Relaxed surfaces of Fe4CoAlSi4 (P4mm)

Miller indices refer to the conventional cell with roughly a = 2.7 Å, c = 13.8 Å. A slab's termination, or an adsorbate's site, needn't be the most stable one. Unless it was free, the lattice is the bulk crystal's, which may come from another functional.

A (110) slab (6 Al, 6 Co, 24 Fe and 24 Si atoms, net moment 0.9 μB), relaxed in r2SCAN:
60
Lattice="3.8854 0 0 0 13.7417 0 0 0 23.8535" pbc="T T F"
Al 1.943 6.771 6.884
Fe 0 8.344 6.869
Si 1.943 1.348 7.044
Si 1.943 4.029 6.98
Co 0 5.339 7.033
Si 1.943 9.769 6.976
Fe 0 0.01 7.124
Fe 0 2.711 7.103
Fe 0 11.025 7.125
Si 1.943 12.407 7.086
Fe 1.943 8.346 8.927
Si 0 1.366 9.011
Si 0 4.075 8.98
Co 1.943 5.384 9.008
Al 0 6.865 8.952
Si 0 9.665 9.036
Si 0 12.383 9.019
Fe 1.943 0.013 9.085
Fe 1.943 2.732 9.075
Fe 1.943 11.029 9.063
Co 0 5.391 10.949
Al 1.943 6.9 10.932
Fe 0 8.346 10.943
Si 1.943 9.62 10.944
Fe 0 0.015 10.977
Si 1.943 1.367 10.966
Fe 0 2.736 10.976
Si 1.943 4.089 10.954
Fe 0 11.037 10.976
Si 1.943 12.38 10.965
Fe 1.943 0.015 12.876
Si 0 1.367 12.888
Fe 1.943 2.736 12.877
Si 0 4.089 12.9
Co 1.943 5.391 12.905
Al 0 6.9 12.922
Fe 1.943 8.346 12.91
Si 0 9.62 12.909
Fe 1.943 11.037 12.878
Si 0 12.38 12.889
Fe 0 0.013 14.768
Si 1.943 1.366 14.843
Fe 0 2.732 14.779
Co 0 5.384 14.846
Si 1.943 9.665 14.817
Fe 0 11.029 14.79
Si 1.943 12.383 14.835
Si 1.943 4.075 14.873
Al 1.943 6.865 14.902
Fe 0 8.346 14.926
Fe 1.943 0.01 16.729
Fe 1.943 11.025 16.728
Si 0 1.348 16.81
Fe 1.943 2.711 16.751
Co 1.943 5.339 16.82
Si 0 12.407 16.767
Si 0 4.029 16.873
Si 0 9.769 16.877
Al 0 6.771 16.969
Fe 1.943 8.344 16.984

A (105) slab (6 Al, 6 Co, 24 Fe and 24 Si atoms, net moment 2 μB), relaxed in r2SCAN with the first 20 atoms held:
60
Lattice="2.7474 0 0 0 19.4303 0 0 0 24.0338" pbc="T T F"
Si 1.374 9.717 11.046
Si 1.374 13.586 11.03
Fe 0 15.519 11.02
Si 1.374 17.462 11.02
Co 0 19.341 10.956
Al 1.374 1.967 11.069
Fe 0 3.976 11.135
Si 1.374 5.839 11.054
Fe 0 7.816 11.089
Fe 0 11.666 11.053
Co 0 17.399 12.899
Al 1.374 0.024 13.012
Si 1.374 3.896 12.998
Fe 0 5.874 13.032
Si 1.374 7.774 12.989
Fe 0 9.724 12.996
Si 1.374 11.644 12.973
Fe 0 13.577 12.963
Si 1.374 15.52 12.963
Fe 0 2.034 13.078
Al 1.374 5.749 6.977
Si 1.374 1.957 7.07
Co 0 3.761 7.139
Fe 0 7.873 7.149
Si 1.374 9.843 7.095
Si 1.374 13.614 7.123
Si 1.374 17.413 7.106
Fe 0 19.396 7.112
Fe 0 11.729 7.184
Fe 0 15.502 7.157
Si 1.374 19.379 9.036
Co 0 1.829 9.051
Al 1.374 3.909 9.094
Fe 0 5.961 9.144
Si 1.374 7.796 9.141
Fe 0 9.728 9.137
Si 1.374 11.665 9.111
Fe 0 13.596 9.139
Si 1.374 15.524 9.085
Fe 0 17.452 9.112
Si 1.374 1.983 14.94
Si 1.374 5.867 14.94
Fe 0 7.804 14.905
Si 1.374 9.72 14.925
Fe 0 11.627 14.859
Si 1.374 13.552 14.924
Co 0 15.45 14.853
Fe 0 0.099 15.037
Fe 0 3.944 14.958
Al 1.374 17.492 15.016
Co 0 13.463 16.746
Si 1.374 0.076 16.936
Si 1.374 4.043 16.935
Fe 0 5.937 16.888
Si 1.374 7.828 16.918
Fe 0 9.719 16.87
Si 1.374 11.629 16.893
Fe 0 2.058 16.955
Al 1.374 15.434 17.081
Fe 0 17.552 17.154

A (111) slab (6 Al, 6 Co, 24 Fe and 24 Si atoms, net moment 1.9 μB), relaxed in r2SCAN with the first 22 atoms held:
60
Lattice="3.8854 0 0 1.9427 13.8783 0 0 0 25.4759" pbc="T T F"
Al 1.943 6.289 10.712
Fe 3.885 7.742 10.917
Si 1.943 8.99 11.094
Fe 3.885 10.399 11.293
Si 1.943 11.7 11.477
Fe 3.885 13.07 11.67
Si 3.885 0.52 11.858
Fe 1.943 1.866 12.048
Si 3.885 3.227 12.241
Co 1.943 4.499 12.421
Al 3.885 6.017 12.635
Fe 1.943 7.47 12.841
Si 3.885 8.718 13.017
Fe 1.943 10.127 13.216
Si 3.885 11.428 13.4
Fe 1.943 12.798 13.594
Si 1.943 0.248 13.782
Fe 3.885 1.594 13.972
Si 1.943 2.955 14.164
Co 3.885 4.227 14.344
Al 1.943 5.745 14.559
Fe 3.885 7.198 14.764
Si 1.943 9.836 7.09
Fe 3.885 8.454 7.234
Fe 3.885 11.01 7.509
Si 1.943 12.334 7.601
Fe 3.885 13.643 7.839
Si 3.885 1.096 7.967
Fe 1.943 2.409 8.23
Si 3.885 3.731 8.31
Co 1.943 4.997 8.594
Al 3.885 6.42 8.68
Fe 1.943 7.97 8.778
Si 3.885 9.366 9.269
Fe 1.943 10.653 9.409
Si 3.885 12.022 9.565
Fe 1.943 13.342 9.802
Si 1.943 0.811 9.921
Fe 3.885 2.148 10.185
Si 1.943 3.482 10.292
Co 3.885 4.786 10.523
Si 1.943 8.463 14.917
Fe 3.885 9.839 15.122
Si 1.943 11.158 15.345
Fe 3.885 12.518 15.466
Si 1.943 13.846 15.724
Fe 1.943 1.344 15.844
Si 3.885 2.667 16.097
Co 1.943 3.985 16.252
Al 3.885 5.511 16.608
Fe 1.943 6.972 16.693
Si 3.885 8.132 16.972
Fe 1.943 9.524 17.154
Si 3.885 10.908 17.302
Fe 1.943 12.225 17.419
Si 3.885 13.574 17.65
Fe 3.885 1.036 17.787
Si 1.943 2.373 18.089
Co 3.885 3.631 18.131
Al 1.943 5.18 18.415

A (112) slab (6 Al, 6 Co, 24 Fe and 24 Si atoms, net moment 6.1 μB), relaxed in r2SCAN with the first 24 atoms held:
60
Lattice="3.8854 0 0 0 14.2804 0 0 0 26.4093" pbc="T T F"
Fe 1.943 1.021 11.138
Si 1.943 8.209 11.152
Si 0 2.344 11.512
Fe 0 9.578 11.539
Co 1.943 3.579 11.862
Si 1.943 10.842 11.896
Al 0 5.054 12.279
Fe 0 12.174 12.273
Si 1.943 13.464 12.638
Fe 1.943 6.467 12.678
Fe 0 0.492 13.008
Si 0 7.68 13.021
Si 1.943 1.815 13.382
Fe 1.943 9.049 13.408
Co 0 3.05 13.731
Si 0 10.314 13.766
Al 1.943 4.526 14.148
Fe 1.943 11.645 14.142
Fe 0 5.938 14.548
Si 0 12.935 14.507
Si 1.943 7.151 14.891
Fe 1.943 14.244 14.877
Si 0 1.287 15.251
Fe 0 8.52 15.278
Fe 0 8.125 7.221
Si 1.943 9.518 7.301
Fe 0 10.627 7.815
Si 1.943 11.985 8.102
Al 0 5.91 8.441
Fe 0 13.226 8.544
Fe 1.943 7.556 8.704
Si 1.943 0.278 8.859
Fe 0 1.591 9.278
Si 0 8.83 9.425
Si 1.943 2.935 9.559
Fe 1.943 10.102 9.693
Co 0 4.123 10.027
Si 0 11.431 10.036
Al 1.943 5.536 10.301
Fe 1.943 12.692 10.447
Fe 0 6.97 10.743
Si 0 14.023 10.734
Co 1.943 2.55 15.623
Si 1.943 9.785 15.657
Fe 0 11.106 15.959
Al 0 4.015 16.134
Si 1.943 12.382 16.398
Fe 1.943 5.436 16.475
Fe 0 13.71 16.684
Si 0 6.611 16.83
Si 1.943 0.707 17.096
Fe 1.943 7.915 17.224
Co 0 1.968 17.485
Si 0 9.264 17.58
Fe 1.943 10.54 17.861
Al 1.943 3.452 17.959
Si 0 11.847 18.257
Fe 1.943 13.138 18.597
Si 0 0.158 19.021
Co 1.943 1.361 19.251
